Relaxed point defects in NaB3 (P4/mbm)

Each is one defect in a periodic cell, named by the atoms that it adds and removes. Nearby atoms may have rearranged, and its site needn't be the most stable one. Unless it was free, the lattice is the bulk crystal's, which may come from another functional.

Be in place of one B atom (B143BeNa48, charge -1), relaxed in r2SCAN:
192
Lattice="12.2139 0 0 0 12.2139 0 0 0 12.7376" pbc="T T T"
Na 8.318 0.843 0.019
Na 11.34 2.161 0.018
Na 6.953 3.915 0.013
Na 10.017 5.244 0.009
Na 3.921 5.301 0.001
Na 2.191 6.958 0.006
Na 8.318 6.959 0.002
Na 5.253 8.316 0.004
Na 11.367 8.326 0.017
Na 0.859 10.027 0.011
Na 6.957 10.014 0.006
Na 10.01 11.346 0.006
Na 3.854 11.395 0.004
Na 2.158 0.912 0.055
Na 0.859 3.862 0.056
B 6.097 0 0.89
B 3.125 3.128 0.893
B 9.151 3.052 0.892
B 0 6.102 0.89
B 6.131 6.129 0.89
B 3.053 9.15 0.891
B 9.149 9.151 0.891
B 12.172 12.168 0.884
B 11.121 0.708 2.124
B 5.094 0.797 2.123
B 6.868 1.015 2.123
Be 0.747 1.125 2.125
B 9.889 2.007 2.124
B 3.872 2.112 2.123
B 8.118 2.3 2.123
B 2.105 2.427 2.123
B 10.17 3.807 2.123
B 4.147 3.896 2.123
B 8.383 4.075 2.123
B 2.37 4.161 2.123
B 5.382 5.128 2.123
B 11.455 5.081 2.123
B 1.038 5.362 2.123
B 7.147 5.36 2.123
B 5.123 6.903 2.123
B 11.198 6.876 2.123
B 0.764 7.125 2.123
B 6.896 7.139 2.123
B 3.842 8.146 2.123
B 9.916 8.132 2.123
B 2.049 8.371 2.123
B 8.139 8.384 2.123
B 4.05 9.937 2.123
B 10.16 9.908 2.123
B 2.252 10.148 2.124
B 8.372 10.159 2.123
B 11.413 11.147 2.123
B 5.31 11.214 2.123
B 0.986 11.41 2.124
B 7.104 11.435 2.123
B 6.096 0 3.356
B 3.125 3.129 3.353
B 9.151 3.051 3.355
B 0 6.102 3.356
B 6.131 6.129 3.356
B 3.053 9.149 3.355
B 9.149 9.151 3.356
B 12.172 12.167 3.364
Na 8.317 0.843 4.227
Na 2.159 0.911 4.193
Na 11.341 2.159 4.231
Na 0.858 3.862 4.189
Na 6.952 3.914 4.233
Na 10.016 5.244 4.237
Na 3.921 5.301 4.245
Na 2.19 6.958 4.239
Na 8.317 6.959 4.244
Na 5.253 8.315 4.242
Na 11.366 8.325 4.229
Na 0.86 10.027 4.235
Na 6.957 10.015 4.24
Na 10.011 11.345 4.24
Na 3.854 11.391 4.24
Na 5.266 2.198 4.25
B 9.154 3.05 5.132
B 3.079 3.08 5.128
B 6.118 6.114 5.135
B 12.212 6.1 5.13
B 3.052 9.154 5.132
B 9.156 9.155 5.135
B 6.102 12.21 5.132
B 12.189 12.18 5.134
B 5.1 0.781 6.369
B 11.206 0.771 6.374
B 0.775 0.995 6.356
B 6.884 1.001 6.367
B 9.938 2.041 6.37
B 3.837 2.051 6.364
B 2.052 2.274 6.351
B 8.15 2.271 6.367
B 4.064 3.838 6.378
B 10.164 3.825 6.367
B 2.272 4.059 6.365
B 8.377 4.056 6.369
B 5.333 5.104 6.371
B 11.433 5.094 6.367
B 1.003 5.318 6.362
B 7.115 5.325 6.37
B 5.105 6.889 6.369
B 11.206 6.884 6.366
B 0.776 7.106 6.368
B 6.889 7.114 6.373
B 3.836 8.151 6.369
B 9.939 8.15 6.368
B 2.047 8.375 6.368
B 8.152 8.378 6.372
B 4.055 9.936 6.366
B 10.164 9.934 6.377
B 2.267 10.159 6.37
B 8.376 10.161 6.369
B 5.322 11.205 6.366
B 11.432 11.199 6.391
B 1 11.425 6.371
B 7.109 11.427 6.368
B 0.003 0.001 7.609
B 9.156 3.05 7.603
B 3.051 3.052 7.602
B 6.111 6.109 7.605
B 12.212 6.1 7.602
B 3.052 9.155 7.604
B 9.156 9.154 7.605
B 6.103 12.21 7.603
Na 2.193 0.858 8.493
Na 8.307 0.85 8.492
Na 5.251 2.198 8.492
Na 11.359 2.194 8.492
Na 0.854 3.902 8.493
Na 6.958 3.906 8.493
Na 10.014 5.248 8.492
Na 3.908 5.254 8.493
Na 2.197 6.957 8.493
Na 8.31 6.957 8.492
Na 5.253 8.307 8.492
Na 11.361 8.307 8.492
Na 0.853 10.016 8.493
Na 6.96 10.012 8.493
Na 3.9 11.358 8.493
Na 10.016 11.358 8.492
B 0.004 0.002 9.376
B 9.157 3.049 9.381
B 3.051 3.052 9.383
B 6.111 6.109 9.379
B 12.212 6.1 9.382
B 3.052 9.155 9.381
B 9.157 9.154 9.379
B 6.104 12.21 9.381
B 5.101 0.781 10.615
B 11.207 0.772 10.611
B 0.776 0.996 10.63
B 6.884 1.002 10.617
B 9.939 2.042 10.615
B 3.838 2.051 10.62
B 2.053 2.274 10.634
B 8.151 2.271 10.617
B 4.065 3.838 10.606
B 10.164 3.826 10.617
B 2.273 4.06 10.62
B 8.377 4.057 10.615
B 5.333 5.104 10.613
B 11.434 5.094 10.618
B 1.005 5.319 10.622
B 7.116 5.326 10.614
B 5.105 6.889 10.616
B 11.207 6.884 10.619
B 0.777 7.107 10.616
B 6.889 7.115 10.611
B 3.836 8.151 10.616
B 9.94 8.15 10.616
B 2.047 8.376 10.616
B 8.153 8.379 10.612
B 4.056 9.936 10.618
B 10.165 9.934 10.608
B 2.268 10.16 10.615
B 8.377 10.162 10.615
B 5.323 11.206 10.619
B 11.433 11.199 10.594
B 1.001 11.426 10.614
B 7.109 11.428 10.616
B 6.118 6.115 11.849
B 9.156 9.155 11.849
B 3.08 3.08 11.856
B 9.155 3.05 11.852
B -0.001 6.1 11.854
B 3.052 9.155 11.852
B 6.102 12.211 11.852
B 12.19 12.181 11.851
Na 5.268 2.2 12.732

One interstitial H atom (B72HNa24, charge +1), loosely relaxed in r2SCAN:
97
Lattice="6.107 -6.107 4.2459 -6.107 -6.107 -4.2459 6.107 0 -8.4917" pbc="T T T"
B 0.007 -6.114 -11.858
B 2.283 -8.152 -10.621
B 1.017 -6.883 -10.624
B 0.777 -5.096 -10.624
B 2.044 -3.828 -10.625
B 3.059 -9.169 -9.392
B 0.006 -6.116 -9.386
B 3.065 -3.061 -9.389
Na 5.266 -10.037 -8.539
Na 0.845 -8.316 -8.516
Na 3.889 -6.925 -8.541
Na 2.185 -5.237 -8.509
Na 5.273 -3.891 -8.521
B 3.04 -9.195 -7.63
B 0.011 -6.119 -7.608
B 6.15 -6.092 -7.631
B 3.068 -3.063 -7.61
B 5.104 -11.45 -6.375
B 3.813 -10.221 -6.379
B 2.045 -9.954 -6.373
B 3.98 -8.477 -6.377
H 5.27 -8.322 -6.355
B 2.266 -8.157 -6.372
B 8.401 -8.156 -6.376
B -0.763 -7.133 -6.374
B 5.429 -7.032 -6.375
B 1.019 -6.89 -6.373
B 7.174 -6.865 -6.378
B -0.998 -5.347 -6.37
B 5.106 -5.32 -6.373
B 0.79 -5.111 -6.374
B 6.906 -5.097 -6.378
B 3.839 -4.071 -6.376
B 2.058 -3.842 -6.375
B 8.155 -3.827 -6.379
B 4.08 -2.29 -6.373
B 2.296 -2.053 -6.37
B 5.339 -1.017 -6.375
B 3.041 -9.199 -5.122
B 0.009 -6.119 -5.137
B 6.15 -6.09 -5.123
B 3.065 -3.064 -5.137
Na -2.199 -6.957 -4.252
Na 10.044 -6.987 -4.254
Na -3.899 -5.261 -4.253
Na 8.348 -5.29 -4.251
Na 2.189 -5.238 -4.252
Na -0.843 -3.909 -4.251
Na 2.209 -11.395 -4.235
Na 5.262 -10.045 -4.216
Na 0.842 -8.321 -4.231
Na 6.992 -8.318 -4.217
Na 3.884 -6.937 -4.212
Na 5.261 -3.898 -4.232
Na 0.853 -2.21 -4.249
Na 3.914 -0.866 -4.242
B 3.064 -9.18 -3.36
B 0.01 -6.116 -3.363
B 6.125 -6.111 -3.36
B 3.063 -3.059 -3.363
B 0.781 -11.211 -2.129
B 3.842 -10.186 -2.124
B 2.054 -9.947 -2.128
B -2.036 -8.391 -2.13
B 4.082 -8.399 -2.136
B 2.295 -8.16 -2.135
B -0.763 -7.126 -2.127
B 5.348 -7.125 -2.133
B 1.026 -6.889 -2.135
B 7.136 -6.887 -2.125
B -1.001 -5.339 -2.129
B 5.107 -5.338 -2.129
B 0.786 -5.102 -2.131
B 6.888 -5.102 -2.128
B -2.274 -4.072 -2.132
B 3.837 -4.07 -2.129
B 2.052 -3.834 -2.13
B 4.072 -2.285 -2.127
B 2.285 -2.049 -2.132
B 1.018 -0.782 -2.133
B 3.068 -9.17 -0.898
B 0.019 -6.112 -0.901
B 6.116 -6.115 -0.895
B 3.06 -3.057 -0.896
Na 0.878 -8.318 -0.039
Na 3.927 -6.973 -0.011
Na 2.243 -5.261 -0.031
Na 5.255 -3.915 -0.01
Na 0.87 -2.202 -0.014
B 3.065 -9.167 0.878
B 6.113 -6.114 0.88
B 3.061 -3.054 0.879
B 4.074 -8.392 2.112
B 5.339 -7.126 2.114
B 5.101 -5.343 2.112
B 3.832 -4.073 2.109
B 6.114 -6.117 3.348

One interstitial H atom (B144HNa48, charge -1), relaxed in r2SCAN:
193
Lattice="12.2139 0 0 0 12.2139 0 0 0 12.7376" pbc="T T T"
Na 8.307 0.853 0.006
Na 5.25 2.199 0.009
Na 11.365 2.197 0.009
Na 0.856 3.903 0.009
Na 6.955 3.904 0.009
Na 3.905 5.256 0.007
Na 10.012 5.254 0.005
Na 2.199 6.958 0.006
Na 8.306 6.961 0.005
Na 5.248 8.314 0.009
Na 11.362 8.312 0.008
Na 0.854 10.016 0.01
Na 6.953 10.019 0.009
Na 10.011 11.361 0.007
Na 2.206 0.848 0.059
Na 3.891 11.373 0.061
B 6.1 0.009 0.893
B 3.06 3.05 0.893
B 9.161 3.055 0.891
B 6.106 6.111 0.891
B 12.211 6.105 0.891
B 3.043 9.165 0.893
B 9.155 9.161 0.891
B 0.003 12.206 0.893
H 3.039 0.002 2.095
B 5.104 0.791 2.122
B 11.169 0.768 2.123
B 0.733 1.03 2.122
B 6.928 0.994 2.124
B 3.841 2.053 2.122
B 9.939 2.052 2.123
B 2.024 2.318 2.122
B 8.159 2.275 2.123
B 10.162 3.844 2.122
B 4.043 3.879 2.123
B 2.285 4.097 2.123
B 8.382 4.069 2.123
B 5.325 5.109 2.123
B 11.422 5.103 2.122
B 1.001 5.328 2.123
B 7.119 5.332 2.123
B 5.102 6.889 2.123
B 11.197 6.884 2.123
B 0.777 7.107 2.123
B 6.894 7.113 2.123
B 3.818 8.118 2.123
B 9.934 8.148 2.123
B 2.059 8.336 2.123
B 8.153 8.372 2.123
B 4.077 9.898 2.122
B 10.156 9.942 2.123
B 2.261 10.162 2.122
B 8.376 10.164 2.123
B 5.366 11.189 2.122
B 11.385 11.224 2.123
B 1.003 11.427 2.122
B 7.145 11.448 2.123
B 6.099 0.009 3.352
B 3.06 3.049 3.352
B 9.161 3.055 3.355
B 6.106 6.111 3.355
B 12.21 6.105 3.355
B 3.042 9.166 3.352
B 9.155 9.161 3.355
B 0.004 12.205 3.352
Na 2.206 0.847 4.185
Na 8.307 0.853 4.239
Na 5.251 2.2 4.236
Na 11.364 2.196 4.237
Na 0.856 3.902 4.236
Na 6.955 3.905 4.237
Na 3.905 5.256 4.239
Na 10.012 5.254 4.24
Na 2.198 6.959 4.239
Na 8.306 6.961 4.24
Na 5.247 8.313 4.236
Na 11.361 8.311 4.237
Na 0.853 10.016 4.235
Na 6.952 10.019 4.236
Na 3.889 11.375 4.179
Na 10.012 11.361 4.239
B 6.102 0.004 5.128
B 3.054 3.053 5.128
B 9.16 3.054 5.132
B 6.105 6.109 5.132
B 12.211 6.106 5.132
B 3.048 9.163 5.128
B 9.156 9.161 5.132
B 0 12.211 5.128
B 5.098 0.784 6.367
B 11.208 0.781 6.366
B 0.781 1.004 6.362
B 6.882 1.007 6.368
B 3.834 2.048 6.367
B 9.941 2.047 6.367
B 2.048 2.272 6.362
B 8.153 2.275 6.368
B 4.057 3.832 6.368
B 10.165 3.832 6.369
B 2.27 4.058 6.366
B 8.377 4.06 6.368
B 5.326 5.102 6.368
B 11.433 5.101 6.369
B 1.004 5.325 6.367
B 7.111 5.327 6.368
B 5.098 6.891 6.367
B 11.206 6.889 6.368
B 0.777 7.113 6.368
B 6.883 7.114 6.369
B 3.832 8.158 6.366
B 9.939 8.155 6.368
B 2.045 8.383 6.368
B 8.151 8.383 6.369
B 4.054 9.944 6.361
B 10.163 9.94 6.368
B 2.268 10.167 6.366
B 8.375 10.168 6.367
B 5.321 11.212 6.361
B 11.434 11.208 6.368
B 1.004 11.432 6.367
B 7.107 11.434 6.366
B 0 0.002 7.602
B 6.102 -0.001 7.602
B 3.05 3.052 7.602
B 9.159 3.053 7.603
B 6.104 6.108 7.603
B 12.212 6.107 7.603
B 3.053 9.163 7.602
B 9.157 9.162 7.603
Na 2.198 0.854 8.492
Na 8.303 0.853 8.492
Na 5.25 2.199 8.492
Na 11.36 2.199 8.492
Na 0.854 3.906 8.492
Na 6.957 3.906 8.492
Na 3.905 5.252 8.492
Na 10.013 5.253 8.492
Na 2.2 6.963 8.492
Na 8.305 6.961 8.492
Na 5.25 8.309 8.492
Na 11.36 8.309 8.492
Na 0.854 10.017 8.492
Na 6.957 10.017 8.492
Na 3.906 11.36 8.492
Na 10.015 11.362 8.492
B 0 0.002 9.381
B 6.102 0 9.381
B 3.05 3.052 9.381
B 9.159 3.053 9.38
B 6.105 6.109 9.38
B 12.212 6.107 9.38
B 3.053 9.163 9.381
B 9.157 9.162 9.38
B 5.098 0.784 10.616
B 11.208 0.781 10.617
B 0.78 1.005 10.621
B 6.883 1.007 10.615
B 3.834 2.048 10.616
B 9.941 2.047 10.616
B 2.048 2.272 10.621
B 8.153 2.275 10.615
B 4.058 3.832 10.615
B 10.165 3.832 10.615
B 2.271 4.058 10.617
B 8.378 4.06 10.616
B 5.326 5.102 10.615
B 11.434 5.101 10.615
B 1.004 5.325 10.616
B 7.111 5.327 10.616
B 5.098 6.89 10.616
B 11.205 6.889 10.616
B 0.777 7.113 10.615
B 6.883 7.115 10.615
B 3.832 8.158 10.617
B 9.939 8.155 10.616
B 2.045 8.383 10.615
B 8.151 8.383 10.615
B 4.055 9.944 10.622
B 10.164 9.94 10.615
B 2.269 10.168 10.616
B 8.375 10.168 10.616
B 5.322 11.211 10.622
B 11.434 11.208 10.615
B 1.005 11.432 10.616
B 7.108 11.434 10.617
B 6.102 0.004 11.855
B 3.054 3.053 11.854
B 9.16 3.054 11.852
B 6.105 6.109 11.852
B 12.212 6.107 11.851
B 3.048 9.162 11.855
B 9.156 9.162 11.852
B -0.001 12.211 11.855

One interstitial H atom (B144HNa48, atomic moments summing to 0.6 μB), loosely relaxed in r2SCAN:
193
Lattice="12.2139 0 0 0 12.2139 0 0 0 12.7376" pbc="T T T"
Na 2.198 0.855 0.001
Na 5.253 2.199 -0.001
Na 11.36 2.2 0
Na 0.854 3.908 0
Na 6.96 3.907 -0.001
Na 10.014 5.253 0
Na 2.199 6.96 -0.001
Na 8.306 6.961 0.001
Na 5.253 8.307 0
Na 11.36 8.306 0.001
Na 0.853 10.013 0.001
Na 6.962 10.014 0
Na 3.909 11.358 0.001
Na 10.012 11.359 -0.001
B 0.001 -0.001 0.888
B 6.106 0 0.888
B 3.054 3.051 0.888
B 9.16 3.053 0.888
B 0 6.106 0.888
B 6.105 6.107 0.888
B 3.053 9.163 0.888
B 9.159 9.159 0.888
B 5.101 0.774 2.122
B 11.194 0.778 2.122
B 0.754 1.024 2.123
B 6.897 1.004 2.123
B 3.827 2.046 2.123
B 9.938 2.046 2.123
B 2.03 2.298 2.122
B 8.153 2.277 2.123
B 4.057 3.842 2.123
B 10.167 3.832 2.123
B 2.277 4.073 2.122
B 8.379 4.062 2.123
B 5.328 5.1 2.123
B 11.434 5.1 2.123
B 1.007 5.327 2.123
B 7.113 5.326 2.123
B 5.098 6.885 2.122
B 11.207 6.888 2.123
B 0.778 7.112 2.123
B 6.884 7.113 2.123
B 3.831 8.142 2.123
B 9.941 8.152 2.123
B 2.051 8.368 2.123
B 8.153 8.38 2.123
B 4.078 9.915 2.123
B 10.165 9.937 2.123
B 2.281 10.167 2.123
B 8.38 10.166 2.123
B 5.352 11.191 2.122
B 11.42 11.211 2.123
B 1.005 11.441 2.123
B 7.127 11.438 2.123
H 2.99 12.154 2.122
B 0.001 -0.001 3.357
B 6.105 0 3.357
B 3.053 3.051 3.357
B 9.16 3.053 3.358
B -0.001 6.106 3.358
B 6.105 6.107 3.358
B 3.053 9.163 3.358
B 9.159 9.159 3.358
Na 2.198 0.856 4.244
Na 8.307 0.855 4.247
Na 5.252 2.198 4.246
Na 11.36 2.2 4.246
Na 0.854 3.908 4.245
Na 6.959 3.907 4.246
Na 3.908 5.253 4.246
Na 10.014 5.252 4.245
Na 2.199 6.959 4.247
Na 8.305 6.961 4.246
Na 5.253 8.307 4.246
Na 11.359 8.306 4.246
Na 0.853 10.014 4.245
Na 6.962 10.015 4.245
Na 3.909 11.359 4.244
Na 10.013 11.359 4.247
B 0 -0.001 5.134
B 3.052 3.054 5.134
B 9.16 3.053 5.134
B -0.001 6.107 5.134
B 6.107 6.107 5.134
B 3.053 9.16 5.134
B 9.16 9.16 5.134
B 6.107 12.212 5.134
B 5.099 0.78 6.368
B 11.206 0.78 6.368
B 0.777 1.007 6.369
B 6.884 1.007 6.369
B 3.834 2.046 6.368
B 9.94 2.046 6.369
B 2.045 2.276 6.369
B 8.153 2.276 6.369
B 4.06 3.831 6.369
B 10.167 3.83 6.369
B 2.272 4.061 6.369
B 8.379 4.06 6.369
B 5.329 5.099 6.368
B 11.436 5.099 6.369
B 1.006 5.326 6.369
B 7.114 5.326 6.369
B 5.1 6.888 6.368
B 11.206 6.887 6.369
B 0.776 7.114 6.369
B 6.884 7.114 6.369
B 3.833 8.152 6.369
B 9.941 8.153 6.369
B 2.045 8.382 6.369
B 8.153 8.383 6.368
B 4.06 9.937 6.368
B 10.167 9.937 6.369
B 2.272 10.167 6.368
B 8.38 10.167 6.369
B 5.329 11.206 6.369
B 11.436 11.206 6.369
B 1.006 11.433 6.369
B 7.113 11.432 6.369
B -0.001 0 7.603
B 6.106 0 7.603
B 3.053 3.053 7.603
B 9.16 3.053 7.604
B -0.001 6.107 7.604
B 6.106 6.107 7.604
B 3.053 9.16 7.603
B 9.16 9.16 7.604
Na 2.198 0.854 8.492
Na 8.305 0.854 8.492
Na 5.252 2.199 8.493
Na 11.359 2.199 8.493
Na 0.854 3.908 8.492
Na 6.961 3.907 8.492
Na 3.908 5.252 8.492
Na 10.015 5.252 8.492
Na 2.198 6.961 8.493
Na 8.305 6.961 8.493
Na 5.252 8.306 8.493
Na 11.359 8.306 8.493
Na 0.854 10.014 8.492
Na 6.961 10.014 8.492
Na 3.908 11.359 8.492
Na 10.015 11.359 8.492
B -0.001 -0.001 9.38
B 6.106 -0.001 9.38
B 3.053 3.053 9.38
B 9.16 3.053 9.38
B -0.001 6.106 9.38
B 6.106 6.106 9.38
B 3.053 9.16 9.38
B 9.16 9.16 9.38
B 5.098 0.78 10.615
B 11.206 0.78 10.615
B 0.776 1.007 10.615
B 6.883 1.007 10.615
B 3.833 2.046 10.616
B 9.94 2.045 10.615
B 2.045 2.276 10.615
B 8.152 2.276 10.615
B 4.06 3.83 10.615
B 10.167 3.83 10.615
B 2.272 4.061 10.614
B 8.379 4.061 10.615
B 5.329 5.099 10.615
B 11.436 5.099 10.615
B 1.006 5.326 10.616
B 7.114 5.326 10.615
B 5.099 6.887 10.615
B 11.205 6.886 10.615
B 0.775 7.114 10.615
B 6.883 7.114 10.615
B 3.832 8.152 10.615
B 9.94 8.152 10.615
B 2.045 8.383 10.614
B 8.152 8.383 10.615
B 4.06 9.936 10.616
B 10.167 9.937 10.615
B 2.272 10.167 10.615
B 8.38 10.167 10.615
B 5.329 11.205 10.614
B 11.436 11.205 10.615
B 1.007 11.433 10.616
B 7.114 11.432 10.615
B -0.001 -0.001 11.85
B 3.052 3.054 11.849
B 9.16 3.053 11.85
B 6.107 6.107 11.849
B 9.16 9.16 11.85
B 6.106 12.213 11.849
B 12.212 6.107 11.85
B 3.052 9.16 11.85
Na 8.307 0.855 12.736
Na 3.908 5.253 12.736

Mg in place of one Na atom (B72MgNa23, charge +1), loosely relaxed in r2SCAN:
96
Lattice="6.107 -6.107 4.2459 -6.107 -6.107 -4.2459 6.107 0 -8.4917" pbc="T T T"
B -0.005 -6.109 -11.851
B 2.269 -8.157 -10.61
B 1.005 -6.887 -10.612
B 0.772 -5.106 -10.619
B 2.038 -3.849 -10.617
B 3.052 -9.166 -9.376
B -0.008 -6.106 -9.378
B 3.042 -3.057 -9.39
Na 5.275 -9.992 -8.491
Na 0.846 -8.314 -8.483
Na 3.891 -6.961 -8.487
Na 2.191 -5.267 -8.488
Na 5.263 -3.895 -8.498
B 3.05 -9.165 -7.599
B -0.012 -6.108 -7.6
B 6.122 -6.124 -7.615
B 3.056 -3.064 -7.615
B 5.094 -11.437 -6.369
B 3.827 -10.172 -6.363
B 2.043 -9.943 -6.367
B 4.055 -8.39 -6.365
B 2.268 -8.155 -6.365
B 8.385 -8.159 -6.376
B -0.785 -7.118 -6.367
B 5.322 -7.134 -6.376
B 1.001 -6.885 -6.369
B 7.123 -6.898 -6.382
B 5.107 -5.35 -6.393
B -1.016 -5.329 -6.356
B 0.775 -5.101 -6.37
B 6.894 -5.109 -6.377
B 3.839 -4.076 -6.387
B 2.048 -3.84 -6.375
B 8.156 -3.838 -6.368
B 4.069 -2.285 -6.38
B 2.285 -2.056 -6.381
B 5.329 -1.012 -6.371
B 3.043 -9.159 -5.127
B -0.002 -6.113 -5.131
B 6.119 -6.131 -5.15
B 3.063 -3.067 -5.147
Na 2.21 -11.37 -4.252
Na 0.832 -8.326 -4.26
Na -2.208 -6.963 -4.251
Na -3.908 -5.274 -4.251
Na 2.206 -5.259 -4.257
Na 5.262 -3.908 -4.258
Na 0.874 -2.201 -4.264
Na 3.904 -0.864 -4.251
Na 5.238 -10.023 -4.241
Na 6.949 -8.334 -4.24
Na 3.901 -6.953 -4.246
Na 10.008 -6.953 -4.239
Na 8.318 -5.258 -4.245
Na -0.833 -3.9 -4.247
B 0.002 -6.125 -3.355
B 6.116 -6.121 -3.371
B 3.059 -3.066 -3.368
B 3.034 -9.157 -3.347
B 0.774 -11.216 -2.126
B 3.818 -10.168 -2.104
B 2.032 -9.952 -2.118
B -2.053 -8.389 -2.12
B 4.06 -8.383 -2.122
B 2.268 -8.152 -2.115
B -0.792 -7.129 -2.125
B 5.333 -7.121 -2.131
B 1.006 -6.889 -2.123
B 7.124 -6.896 -2.137
B -1.01 -5.343 -2.119
B 5.104 -5.338 -2.136
B 0.778 -5.102 -2.127
B 6.889 -5.105 -2.136
B -2.281 -4.067 -2.134
B 3.836 -4.069 -2.132
B 2.05 -3.839 -2.129
B 4.062 -2.281 -2.132
B 2.276 -2.055 -2.132
B 1.01 -0.787 -2.128
B 3.044 -9.153 -0.883
B 0.004 -6.118 -0.89
B 6.122 -6.111 -0.901
B 3.059 -3.053 -0.896
Mg 1.185 -7.984 -0.003
Na 3.973 -6.934 -0.005
Na 2.224 -5.201 -0.006
Na 5.252 -3.915 -0.011
Na 0.859 -2.192 0.005
B 3.05 -9.16 0.883
B 6.118 -6.112 0.882
B 3.054 -3.05 0.887
B 4.065 -8.386 2.118
B 5.331 -7.118 2.119
B 5.098 -5.334 2.116
B 3.833 -4.065 2.122
B 6.103 -6.112 3.355

Mg in place of one Na atom (B144MgNa47, atomic moments summing to 0.3 μB), relaxed in r2SCAN:
192
Lattice="12.2139 0 0 0 12.2139 0 0 0 12.7376" pbc="T T T"
Na 2.183 0.863 0.001
Na 8.307 0.855 0.001
Na 5.263 2.202 0.002
Na 11.358 2.199 0.001
Na 6.967 3.912 0.001
Mg 1.075 4.129 0.002
Na 10.023 5.237 0.001
Na 3.96 5.289 0.001
Na 2.235 7.015 0.001
Na 8.313 6.96 0.002
Na 5.261 8.316 0.002
Na 11.361 8.317 0.002
Na 0.857 10.021 0.001
Na 6.964 10.018 0.001
Na 3.906 11.368 0.002
Na 10.015 11.361 0.001
B 6.108 0.001 0.889
B 12.207 0 0.89
B 3.048 3.078 0.887
B 9.159 3.051 0.891
B 0.027 6.101 0.886
B 6.115 6.114 0.891
B 3.057 9.172 0.891
B 9.162 9.16 0.889
B 5.092 0.78 2.117
B 11.197 0.774 2.124
B 0.764 1.014 2.124
B 6.879 1.017 2.125
B 3.819 2.048 2.11
B 9.934 2.04 2.125
B 2.029 2.282 2.122
B 8.145 2.284 2.127
B 4.073 3.835 2.126
B 10.172 3.821 2.125
B 2.283 4.081 2.118
B 8.386 4.068 2.127
B 5.336 5.1 2.126
B 11.444 5.082 2.121
B 1.029 5.337 2.119
B 7.12 5.332 2.126
B 5.099 6.889 2.122
B 11.209 6.872 2.109
B 0.783 7.126 2.126
B 6.884 7.122 2.124
B 9.941 8.145 2.118
B 3.832 8.155 2.122
B 2.044 8.394 2.127
B 8.152 8.383 2.123
B 4.066 9.94 2.124
B 10.177 9.931 2.125
B 2.277 10.177 2.126
B 8.386 10.168 2.125
B 5.331 11.205 2.123
B 11.442 11.199 2.126
B 1.012 11.442 2.126
B 7.115 11.44 2.125
B 6.101 0.006 3.358
B 3.047 3.061 3.352
B 9.156 3.054 3.361
B 0.01 6.101 3.352
B 6.109 6.11 3.359
B 3.055 9.166 3.36
B 9.166 9.154 3.359
B 12.212 12.212 3.361
Na 2.196 0.853 4.246
Na 8.304 0.855 4.247
Na 5.251 2.201 4.245
Na 11.353 2.194 4.246
Na 6.961 3.908 4.246
Na 3.913 5.258 4.249
Na 10.013 5.25 4.245
Na 2.206 6.967 4.25
Na 8.305 6.963 4.248
Na 5.254 8.309 4.247
Na 11.361 8.304 4.244
Na 0.853 10.016 4.247
Na 6.964 10.018 4.246
Na 3.908 11.359 4.247
Na 10.015 11.358 4.246
Na 0.845 3.899 4.256
B 0 0 5.136
B 6.103 0.003 5.136
B 3.049 3.06 5.136
B 9.16 3.054 5.136
B 0.004 6.105 5.135
B 6.109 6.108 5.135
B 3.054 9.163 5.136
B 9.163 9.158 5.135
B 5.096 0.781 6.371
B 11.204 0.779 6.369
B 0.775 1.011 6.37
B 6.881 1.012 6.37
B 3.831 2.047 6.37
B 9.938 2.044 6.371
B 2.041 2.28 6.37
B 8.15 2.279 6.37
B 4.062 3.834 6.371
B 10.171 3.829 6.371
B 2.275 4.068 6.372
B 8.382 4.064 6.37
B 5.332 5.1 6.37
B 11.439 5.095 6.37
B 1.013 5.329 6.369
B 7.117 5.328 6.37
B 5.099 6.888 6.37
B 11.206 6.886 6.371
B 0.779 7.117 6.37
B 6.884 7.117 6.37
B 3.833 8.153 6.371
B 9.941 8.151 6.37
B 2.046 8.386 6.37
B 8.152 8.384 6.37
B 4.062 9.938 6.371
B 10.171 9.936 6.371
B 2.274 10.171 6.371
B 8.382 10.169 6.37
B 5.329 11.207 6.37
B 11.439 11.205 6.37
B 1.01 11.437 6.37
B 7.114 11.436 6.37
B -0.001 0.001 7.604
B 6.104 0.003 7.605
B 3.05 3.058 7.605
B 9.16 3.054 7.605
B 0.005 6.104 7.605
B 6.109 6.109 7.605
B 3.054 9.163 7.605
B 9.163 9.158 7.605
Na 2.196 0.853 8.494
Na 8.304 0.855 8.493
Na 5.25 2.201 8.496
Na 11.354 2.193 8.494
Na 0.844 3.899 8.483
Na 6.962 3.908 8.493
Na 10.013 5.249 8.493
Na 3.913 5.259 8.49
Na 2.204 6.967 8.491
Na 8.306 6.962 8.492
Na 5.255 8.308 8.493
Na 11.361 8.305 8.496
Na 0.854 10.015 8.493
Na 6.964 10.018 8.493
Na 3.908 11.359 8.492
Na 10.015 11.358 8.493
B 6.1 0.007 9.382
B 3.046 3.063 9.389
B 9.157 3.053 9.38
B 0.008 6.101 9.388
B 6.111 6.109 9.381
B 3.056 9.164 9.382
B 9.165 9.155 9.382
B -0.001 12.21 9.38
B 5.09 0.782 10.623
B 11.199 0.774 10.615
B 0.766 1.013 10.616
B 6.877 1.018 10.616
B 3.818 2.049 10.632
B 9.933 2.038 10.616
B 2.027 2.284 10.62
B 8.145 2.283 10.614
B 4.072 3.837 10.614
B 10.173 3.819 10.617
B 2.282 4.083 10.622
B 8.387 4.067 10.614
B 5.339 5.099 10.614
B 11.441 5.084 10.619
B 1.026 5.338 10.623
B 7.122 5.331 10.614
B 5.1 6.887 10.619
B 11.208 6.874 10.63
B 0.78 7.127 10.614
B 6.886 7.121 10.616
B 9.94 8.146 10.624
B 3.833 8.154 10.619
B 2.046 8.392 10.615
B 8.151 8.385 10.618
B 4.067 9.939 10.617
B 10.176 9.933 10.616
B 2.277 10.176 10.615
B 8.385 10.17 10.616
B 5.329 11.207 10.618
B 11.443 11.199 10.614
B 1.013 11.441 10.614
B 7.114 11.441 10.616
B 12.209 -0.001 11.849
B 6.118 6.112 11.85
B 6.106 0.003 11.852
B 9.16 3.048 11.85
B 3.046 3.082 11.854
B 0.024 6.102 11.854
B 3.059 9.171 11.85
B 9.16 9.162 11.852
